Relaxed structures: Fm-3m Co2MnSn(111) on Fd-3m C(111)

1 cell of Co2MnSn(111) on 3 of C(111), with [1-10] along [1-21]; the film is strained by +3.9% and +3.9% in the plane and −4.2% along its normal. The learned potential PET-MAD placed the film on the substrate, for up to three pairs of terminations. DFT then relaxed up to 6 Å on each side of the interface, with the rest of the substrate held and the rest of the film rigid, and the same atoms of each slab alone.

The interface (42 C, 8 Co, 3 H, 4 Mn and 4 Sn atoms), relaxed in r2SCAN+rVV10:
61
Lattice="0 4.3586 0 -3.7747 -2.1793 0 0 0 40.96" pbc="T T F"
H -3.773 0.726 6.696
H -1.257 0.726 6.696
H -2.515 2.905 6.696
C -3.774 0.726 7.796
C -1.258 0.726 7.796
C -2.516 2.905 7.796
C -3.774 -0.727 8.28
C -2.516 1.452 8.28
C -1.258 3.632 8.28
C -2.516 1.452 9.822
C 0 1.452 9.822
C -1.258 3.632 9.822
C -2.516 0 10.335
C -3.774 2.179 10.335
C -1.258 2.179 10.335
C -2.516 0 11.872
C 0 0 11.872
C -1.258 2.179 11.872
C -2.516 -1.453 12.386
C -1.258 0.726 12.386
C 0 2.906 12.386
C -2.516 -1.453 13.927
C -1.258 0.726 13.927
C 0 2.906 13.927
C -1.258 -0.726 14.441
C -2.516 1.453 14.441
C 0 1.453 14.441
C -1.258 -0.726 15.982
C -2.516 1.453 15.982
C 0 1.453 15.982
C -2.516 0 16.495
C 0 0 16.495
C -1.258 2.179 16.495
C -2.513 0 18.042
C -0.001 0.004 18.041
C -1.261 2.178 18.042
C -3.774 0.727 18.519
C -2.516 -1.452 18.553
C -1.258 0.727 18.564
C -2.516 -1.451 20.145
C 0 2.907 20.054
C -1.258 0.728 20.165
C -2.533 1.443 20.601
C -0.001 1.475 20.602
C -1.239 3.625 20.602
Co -3.769 0.727 22.055
Mn -2.514 -1.45 22.61
Co -1.255 0.732 23.303
Sn -3.772 0.73 24.467
Co -2.514 -1.45 25.148
Mn -1.257 0.727 26.017
Co -3.773 0.727 26.924
Sn -2.515 -1.452 27.75
Co -1.257 0.727 28.57
Mn -3.773 0.727 29.391
Co -2.515 -1.452 30.211
Sn -1.257 0.727 31.032
Co -3.773 0.727 31.852
Mn -2.515 -1.452 32.672
Co -1.257 0.727 33.493
Sn -3.773 0.727 34.313

The slab of Fd-3m C(111) alone (42 C and 3 H atoms), relaxed in r2SCAN+rVV10:
45
Lattice="0 4.3586 0 -3.7747 -2.1793 0 0 0 28" pbc="T T F"
H -3.773 0.726 7.023
H -1.257 0.726 7.023
H -2.515 2.905 7.023
C -3.774 0.726 8.123
C -1.258 0.726 8.123
C -2.516 2.905 8.123
C -3.774 -0.727 8.607
C -2.516 1.452 8.607
C -1.258 3.632 8.607
C -2.516 1.452 10.149
C 0 1.452 10.149
C -1.258 3.632 10.149
C -2.516 0 10.662
C -3.774 2.179 10.662
C -1.258 2.179 10.662
C -2.516 0 12.2
C 0 0 12.2
C -1.258 2.179 12.2
C -2.516 -1.453 12.713
C -1.258 0.726 12.713
C 0 2.906 12.713
C -2.516 -1.453 14.254
C -1.258 0.726 14.254
C 0 2.906 14.254
C -1.258 -0.726 14.768
C -2.516 1.453 14.768
C 0 1.453 14.768
C -1.258 -0.726 16.309
C -2.516 1.453 16.309
C 0 1.453 16.309
C -2.516 0 16.823
C 0 0 16.823
C -1.258 2.179 16.823
C -2.51 -0.001 18.378
C -1.256 2.18 18.378
C -0.001 4.357 18.377
C -3.769 0.724 18.862
C -1.255 0.727 18.858
C -2.516 2.904 18.862
C -3.753 0.717 20.548
C -1.24 0.72 20.547
C -2.497 2.901 20.548
C -3.755 -0.737 20.816
C -2.494 1.447 20.812
C -1.234 3.625 20.811

The strained slab of Fm-3m Co2MnSn(111) alone (8 Co, 4 Mn and 4 Sn atoms), relaxed in r2SCAN+rVV10:
16
Lattice="0 4.3586 0 -3.7747 -2.1793 0 0 0 25.6" pbc="T T F"
Co -0.001 2.902 6.601
Mn -2.517 2.903 7.379
Co -1.258 0.725 7.904
Sn -3.773 0.725 9.046
Co -2.514 2.905 9.845
Mn -1.256 0.726 10.662
Co -3.774 0.725 11.541
Sn -2.514 2.907 12.39
Co -1.256 0.727 13.21
Mn -3.772 0.727 14.031
Co -2.514 2.907 14.851
Sn -1.256 0.727 15.671
Co -3.772 0.727 16.492
Mn -2.514 2.907 17.312
Co -1.256 0.727 18.133
Sn -3.772 0.727 18.953
